Relaxed point defects in CoO (P63mc)

Each is one defect in a periodic cell, named by the atoms that it adds and removes. Nearby atoms may have rearranged, and its site needn't be the most stable one. Unless it was free, the lattice is the bulk crystal's, which may come from another functional.

One interstitial O atom (Co32O33, net moment 2 μB), relaxed in r2SCAN+U with the lattice free:
65
Lattice="6.4811 -5.6285 -5.2376 -6.4824 -5.6211 -5.2473 6.4746 5.6222 -5.2404" pbc="T T T"
O 6.575 -3.805 -13.845
O 4.872 -6.405 -13.688
Co 3.273 -7.448 -13.08
Co 4.868 -4.562 -13.084
O 4.906 -2.835 -12.437
O 3.203 -7.533 -11.1
O 4.852 -4.85 -11.092
O 1.621 -4.709 -11.099
O 9.757 -1.86 -11.103
O 6.609 -1.806 -11.095
O 3.128 -1.839 -11.034
Co 1.582 -6.588 -10.467
Co 3.271 -3.756 -10.523
Co 6.43 -3.738 -10.547
Co 4.852 -0.997 -10.548
Co 1.548 -0.9 -10.459
Co 8.181 -0.883 -10.453
Co 11.342 -0.896 -10.453
Co 4.848 -6.674 -10.442
O -1.524 -6.433 -8.61
O 6.477 -3.79 -8.552
O 9.661 1.742 -8.606
O 1.499 -6.654 -8.459
O 4.844 -6.621 -8.464
O 3.216 -3.809 -8.528
O 0.004 -3.676 -8.519
O 4.869 -0.966 -8.549
O 8.115 -0.963 -8.48
O 1.621 -0.937 -8.475
O 3.249 1.869 -8.517
O 6.486 1.864 -8.501
Co -3.168 -7.526 -7.875
Co 1.567 -4.72 -7.912
Co 4.855 -4.723 -7.909
Co -1.602 -4.625 -7.882
Co 3.247 -1.914 -7.927
Co 6.484 -1.912 -7.92
Co 4.865 0.912 -7.907
Co -0.09 -7.57 -7.835
Co 3.198 -7.524 -7.844
Co -0.016 -1.817 -7.844
Co 1.66 0.922 -7.848
Co 8.082 0.904 -7.844
O -4.846 -4.686 -5.947
O -1.604 -4.717 -5.895
O 1.635 -4.676 -5.937
O 4.882 -4.675 -5.924
O 0.008 -1.908 -5.864
O 3.242 -1.861 -5.931
O 6.471 -1.879 -5.934
O 1.615 0.949 -5.866
O 4.861 0.964 -5.923
O 6.439 3.765 -5.87
Co -3.233 -3.789 -5.267
Co 6.511 -3.751 -5.329
Co 3.253 -3.738 -5.323
Co 1.627 -0.944 -5.251
Co 4.86 -0.918 -5.315
Co 3.249 1.886 -5.25
Co 6.48 1.882 -5.261
Co 0.018 -3.789 -5.249
O 1.677 -0.974 -3.26
O 3.255 1.93 -3.261
Co 1.64 0.93 -2.686
Co 0.029 -1.882 -2.618
